Relaxed surfaces of CaNd3Te4 (I4/mmm)

Miller indices refer to the conventional cell with roughly a = 6.4 Å, c = 12.7 Å. A slab's termination, or an adsorbate's site, needn't be the most stable one. Unless it was free, the lattice is the bulk crystal's, which may come from another functional.

A (001) slab (2 Ca, 6 Nd and 8 Te atoms), relaxed in r2SCAN with the first 8 atoms held:
16
Lattice="6.3585 0 0 0 6.3585 0 0 0 25.1149" pbc="T T F"
Nd 0 0 11
Te 3.179 0 11
Te 0 3.179 11
Ca 3.179 3.179 11
Te 3.179 3.179 14.115
Te 0 0 14.239
Nd 3.179 0 14.177
Nd 0 3.179 14.177
Te 0 0 7.589
Te 3.179 3.179 7.67
Nd 3.179 0 8.013
Nd 0 3.179 8.013
Nd 3.179 3.179 17.118
Ca 0 0 17.276
Te 3.179 0 17.494
Te 0 3.179 17.494
